Relaxed structures from a DFT study of Y in place of Al paired with O in place of N at the 180° domain wall on (10-10) in wurtzite AlN

They can include metastable forms and reference structures, such as a clean host or a free molecule. Learned potentials proposed many of the starting structures, and made any amorphous part.

The defect with the wall at one place (Al107N107OY, charge +1), relaxed in r2SCAN+rVV10:
216
Lattice="9.9454 0 0 0 9.3111 0 -0.0006 1.5534 24.2525" pbc="T T T"
N 2.732 2.241 0.94
Al 4.65 2.242 0.941
N 7.703 2.242 0.94
Al 9.622 2.241 0.935
N 2.732 5.346 0.94
Al 4.651 5.346 0.941
N 7.703 5.346 0.94
Al 9.622 5.346 0.935
N 2.732 8.449 0.942
Al 4.65 8.449 0.942
N 7.703 8.449 0.942
Al 9.622 8.449 0.938
N 0.262 0.691 1.804
Al 2.148 0.691 1.791
N 5.234 0.69 1.812
Al 7.12 0.691 1.793
N 0.262 3.794 1.799
Al 2.148 3.794 1.788
N 5.234 3.794 1.81
Al 7.119 3.794 1.792
N 0.262 6.897 1.805
Al 2.148 6.897 1.792
N 5.234 6.897 1.812
Al 7.12 6.897 1.793
N 2.739 0.692 3.596
Al 4.633 0.691 3.595
N 7.711 0.691 3.599
Al 9.605 0.693 3.584
N 2.741 3.794 3.59
Al 4.634 3.794 3.592
N 7.71 3.794 3.597
Al 9.603 3.794 3.576
N 2.739 6.896 3.596
Al 4.633 6.897 3.595
N 7.711 6.896 3.599
Al 9.605 6.895 3.584
N 0.252 2.249 4.474
Al 2.152 2.247 4.47
N 5.224 2.243 4.491
Al 7.12 2.243 4.479
N 0.252 5.339 4.475
Al 2.151 5.341 4.471
N 5.224 5.345 4.491
Al 7.12 5.344 4.479
N 0.254 8.45 4.471
Al 2.152 8.45 4.47
N 5.223 8.45 4.493
Al 7.119 8.45 4.475
Al 9.6 2.261 6.244
Al 9.6 5.327 6.244
Al 9.601 8.45 6.236
Al 4.634 2.248 6.271
N 7.706 2.244 6.286
N 2.738 2.25 6.272
N 2.738 5.338 6.272
Al 4.634 5.34 6.271
N 7.706 5.344 6.286
N 2.734 8.45 6.278
Al 4.633 8.45 6.273
N 7.707 8.45 6.279
N 0.25 0.703 7.119
Al 2.148 0.702 7.136
N 0.25 6.885 7.119
Al 2.148 6.887 7.136
N 5.221 0.693 7.177
Al 7.113 0.688 7.159
N 0.245 3.794 7.184
Al 2.147 3.794 7.167
N 5.218 3.794 7.186
Al 7.114 3.794 7.176
N 5.221 6.895 7.177
Al 7.113 6.9 7.159
N 2.721 0.717 8.943
Al 9.592 0.754 8.853
Al 9.592 6.834 8.853
N 2.721 6.871 8.943
Al 4.617 0.717 8.951
N 7.716 0.667 8.979
N 2.719 3.794 8.971
Al 4.626 3.794 8.972
N 7.709 3.794 8.978
Al 9.601 3.794 8.972
Al 4.617 6.872 8.951
N 7.716 6.921 8.979
O 0.367 8.45 9.515
Al 2.269 8.45 9.782
Al 7.01 8.45 9.849
N 0.23 2.208 9.879
Al 2.138 2.249 9.871
N 5.217 2.241 9.871
Al 7.111 2.242 9.87
Al 2.138 5.339 9.871
N 5.217 5.347 9.871
Al 7.111 5.346 9.87
N 0.23 5.38 9.879
N 5.122 8.45 9.853
N 2.74 2.264 11.649
N 2.74 5.324 11.649
N 2.613 8.45 11.638
Y 9.666 8.45 11.626
N 7.688 2.232 11.664
Al 4.614 2.262 11.675
Al 9.577 2.281 11.706
Al 4.614 5.327 11.675
Al 9.577 5.308 11.706
N 7.688 5.357 11.664
Al 4.582 8.45 11.685
N 7.478 8.45 11.655
N 0.222 3.794 12.55
Al 2.139 3.794 12.546
N 5.211 3.794 12.548
Al 7.12 3.794 12.547
Al 7.028 6.882 12.547
Al 7.028 10.018 12.547
Al 2.202 6.84 12.593
N 5.111 6.889 12.566
N 5.111 10.011 12.566
Al 2.202 10.06 12.593
N 0.31 0.879 12.665
N 0.31 6.71 12.665
Al 0.327 3.795 14.444
N 2.249 3.795 14.418
Al 5.317 3.795 14.439
N 7.237 3.795 14.414
N 7.201 6.894 14.408
N 7.201 10.006 14.408
Al 0.383 6.864 14.503
N 2.304 6.9 14.46
Al 5.276 6.894 14.457
Al 0.383 10.037 14.503
N 2.304 10 14.46
Al 5.276 10.007 14.457
Al 7.807 2.24 15.292
Al 2.848 2.259 15.315
N 4.729 2.257 15.311
N 9.695 2.256 15.334
Al 2.848 5.33 15.315
N 4.729 5.332 15.311
Al 7.807 5.35 15.292
N 9.695 5.333 15.334
Al 2.859 8.45 15.331
N 4.735 8.45 15.32
Al 7.802 8.45 15.274
N 9.704 8.45 15.287
N 2.247 2.248 17.099
Al 5.328 2.246 17.108
N 7.22 2.243 17.085
Al 0.351 2.252 17.122
Al 0.351 5.337 17.122
N 2.247 5.342 17.099
Al 5.328 5.343 17.108
N 7.22 5.347 17.085
Al 0.347 8.45 17.106
N 2.242 8.45 17.103
Al 5.336 8.45 17.11
N 7.23 8.45 17.077
Al 2.838 3.795 17.998
N 4.734 3.795 17.99
Al 7.807 3.795 17.985
N 9.703 3.795 18.004
Al 2.836 6.897 17.992
N 4.735 6.898 17.984
Al 7.81 6.898 17.981
N 9.707 6.898 17.986
Al 2.836 10.004 17.992
N 4.735 10.003 17.984
Al 7.81 10.003 17.981
N 9.707 10.002 17.986
Al 0.35 3.795 19.791
N 2.247 3.795 19.783
Al 5.323 3.795 19.784
N 7.219 3.795 19.774
Al 0.35 6.899 19.781
N 2.248 6.898 19.778
Al 5.323 6.898 19.78
N 7.22 6.899 19.77
Al 0.35 10.002 19.781
N 2.248 10.003 19.778
Al 5.323 10.003 19.779
N 7.22 10.002 19.77
Al 2.841 2.242 20.666
N 4.735 2.242 20.668
Al 7.813 2.242 20.66
N 9.706 2.241 20.669
Al 2.841 5.348 20.666
N 4.735 5.348 20.668
Al 7.813 5.348 20.66
N 9.706 5.349 20.669
Al 2.841 8.451 20.663
N 4.735 8.451 20.666
Al 7.813 8.451 20.659
N 9.707 8.451 20.666
Al 0.355 2.242 22.463
N 2.242 2.243 22.456
Al 5.328 2.243 22.462
N 7.214 2.243 22.452
Al 0.355 5.348 22.462
N 2.242 5.348 22.456
Al 5.328 5.347 22.462
N 7.214 5.348 22.452
Al 0.355 8.451 22.461
N 2.242 8.451 22.454
Al 5.328 8.451 22.461
N 7.214 8.451 22.451
Al 2.828 3.795 23.315
N 4.747 3.795 23.322
Al 7.798 3.795 23.312
N 9.717 3.795 23.318
Al 2.828 6.9 23.314
N 4.747 6.9 23.322
Al 7.798 6.899 23.312
N 9.717 6.9 23.319
Al 2.828 10.002 23.316
N 4.747 10.002 23.323
Al 7.799 10.002 23.314
N 9.718 10.002 23.321

The defect with the wall at one place (Al107N107OY, charge +1), relaxed in r2SCAN+rVV10:
216
Lattice="9.9454 0 0 0 9.3111 0 -0.0006 1.5534 24.2525" pbc="T T T"
N 2.733 2.241 0.939
Al 4.652 2.242 0.939
N 7.705 2.242 0.941
Al 9.623 2.241 0.935
N 2.734 5.346 0.939
Al 4.652 5.346 0.94
N 7.704 5.346 0.941
Al 9.623 5.346 0.936
N 2.733 8.449 0.942
Al 4.652 8.449 0.941
N 7.704 8.449 0.943
Al 9.623 8.449 0.939
N 0.263 0.691 1.805
Al 2.15 0.691 1.791
N 5.235 0.69 1.811
Al 7.121 0.691 1.794
N 0.264 3.794 1.8
Al 2.15 3.794 1.788
N 5.236 3.794 1.809
Al 7.121 3.794 1.792
N 0.263 6.896 1.805
Al 2.15 6.897 1.791
N 5.235 6.897 1.812
Al 7.121 6.897 1.794
N 2.741 0.692 3.596
Al 4.635 0.691 3.594
N 7.713 0.691 3.6
Al 9.607 0.693 3.584
N 2.743 3.794 3.59
Al 4.636 3.794 3.591
N 7.712 3.794 3.598
Al 9.605 3.794 3.577
N 2.741 6.896 3.596
Al 4.635 6.896 3.595
N 7.713 6.896 3.6
Al 9.607 6.895 3.585
N 0.255 2.249 4.475
Al 2.154 2.247 4.471
N 5.227 2.243 4.491
Al 7.122 2.243 4.481
N 0.255 5.339 4.475
Al 2.154 5.341 4.471
N 5.227 5.344 4.491
Al 7.122 5.344 4.481
N 0.256 8.45 4.472
Al 2.154 8.45 4.47
N 5.225 8.45 4.492
Al 7.122 8.45 4.476
Al 9.603 2.261 6.244
Al 9.603 5.327 6.245
Al 9.604 8.449 6.237
Al 4.637 2.248 6.271
N 7.709 2.244 6.288
N 2.741 2.251 6.272
N 2.741 5.337 6.272
Al 4.637 5.34 6.271
N 7.709 5.344 6.288
N 2.737 8.449 6.278
Al 4.636 8.45 6.273
N 7.711 8.45 6.281
N 0.253 0.704 7.119
Al 2.152 0.702 7.137
N 0.253 6.884 7.119
Al 2.152 6.886 7.137
N 5.224 0.693 7.176
Al 7.117 0.688 7.162
N 0.248 3.794 7.186
Al 2.15 3.794 7.168
N 5.221 3.794 7.186
Al 7.117 3.794 7.179
N 5.224 6.895 7.176
Al 7.116 6.9 7.162
N 2.725 0.718 8.942
Al 4.62 0.718 8.949
Al 9.595 0.755 8.852
Al 9.595 6.833 8.852
N 2.725 6.87 8.942
Al 4.62 6.871 8.949
N 7.719 0.667 8.982
N 2.722 3.794 8.972
Al 4.629 3.794 8.971
N 7.712 3.794 8.982
Al 9.603 3.794 8.975
N 7.719 6.921 8.982
O 0.373 8.45 9.508
Al 2.277 8.45 9.784
N 0.235 2.207 9.884
Al 2.145 2.249 9.875
N 5.221 2.241 9.87
Al 7.117 2.242 9.88
Al 2.145 5.339 9.875
N 5.221 5.347 9.87
Al 7.117 5.347 9.88
N 0.235 5.381 9.884
N 5.123 8.45 9.851
Al 7.013 8.45 9.859
N 2.605 8.45 11.64
Y 9.671 8.45 11.611
N 7.687 2.234 11.674
N 2.736 2.261 11.654
Al 4.62 2.258 11.669
Al 9.586 2.282 11.707
N 2.736 5.327 11.654
Al 4.62 5.33 11.669
Al 9.586 5.307 11.707
N 7.687 5.354 11.674
Al 4.597 8.45 11.68
N 7.477 8.45 11.663
N 0.237 3.794 12.582
Al 2.13 3.794 12.573
N 5.214 3.794 12.571
Al 7.102 3.794 12.577
Al 2.172 6.839 12.61
N 5.14 6.888 12.577
Al 7.032 6.883 12.585
N 5.14 10.012 12.577
Al 7.032 10.016 12.585
Al 2.172 10.061 12.61
N 0.31 0.873 12.698
N 0.31 6.715 12.698
N 2.726 3.795 14.36
Al 4.618 3.795 14.38
N 7.709 3.795 14.357
Al 9.597 3.795 14.4
N 2.74 6.896 14.391
Al 4.615 6.894 14.405
N 7.697 6.895 14.353
Al 9.589 6.86 14.44
N 2.74 10.004 14.391
Al 4.615 10.006 14.405
N 7.697 10.005 14.353
Al 9.589 10.04 14.44
N 5.208 2.248 15.239
Al 7.124 2.248 15.241
N 5.208 5.341 15.24
Al 7.124 5.341 15.241
N 0.219 8.45 15.242
N 5.213 8.45 15.237
Al 2.143 8.45 15.248
Al 7.128 8.45 15.237
Al 2.143 2.249 15.257
N 0.224 2.265 15.291
N 0.224 5.324 15.291
Al 2.143 5.34 15.258
N 2.26 2.246 17.125
Al 5.309 2.244 17.126
N 7.229 2.244 17.11
N 2.261 5.344 17.125
Al 5.309 5.345 17.126
N 7.229 5.346 17.11
Al 0.332 8.45 17.134
N 2.25 8.45 17.115
Al 5.314 8.45 17.123
N 7.234 8.45 17.107
Al 0.34 2.252 17.157
Al 0.34 5.338 17.157
Al 2.844 3.795 17.989
N 4.729 3.795 17.988
Al 7.81 3.795 17.982
N 9.695 3.795 18.013
Al 2.84 6.9 17.981
N 4.727 6.9 17.982
Al 7.811 6.897 17.978
N 9.697 6.899 17.993
Al 2.84 10.001 17.981
N 4.727 10.001 17.981
Al 7.812 10.003 17.978
N 9.697 10.002 17.993
Al 0.353 3.795 19.799
N 2.249 3.795 19.78
Al 5.326 3.795 19.785
N 7.219 3.795 19.775
Al 0.352 6.9 19.788
N 2.248 6.899 19.774
Al 5.325 6.899 19.781
N 7.22 6.899 19.771
Al 0.352 10.001 19.788
N 2.248 10.002 19.774
Al 5.325 10.002 19.78
N 7.22 10.002 19.77
Al 2.84 2.242 20.662
N 4.735 2.242 20.665
Al 7.812 2.242 20.66
N 9.707 2.24 20.671
Al 2.84 5.348 20.662
N 4.735 5.348 20.664
Al 7.812 5.348 20.66
N 9.707 5.349 20.671
Al 2.84 8.451 20.66
N 4.735 8.451 20.663
Al 7.811 8.451 20.658
N 9.706 8.451 20.668
Al 0.356 2.242 22.465
N 2.243 2.242 22.454
Al 5.329 2.243 22.461
N 7.215 2.243 22.453
Al 0.356 5.348 22.464
N 2.243 5.348 22.454
Al 5.329 5.348 22.461
N 7.214 5.348 22.452
Al 0.356 8.451 22.463
N 2.243 8.451 22.453
Al 5.329 8.451 22.46
N 7.215 8.451 22.452
Al 2.829 3.795 23.313
N 4.748 3.795 23.32
Al 7.799 3.795 23.312
N 9.718 3.795 23.319
Al 2.829 6.9 23.313
N 4.748 6.899 23.32
Al 7.799 6.899 23.313
N 9.718 6.9 23.32
Al 2.829 10.002 23.314
N 4.747 10.002 23.322
Al 7.799 10.002 23.314
N 9.718 10.002 23.322
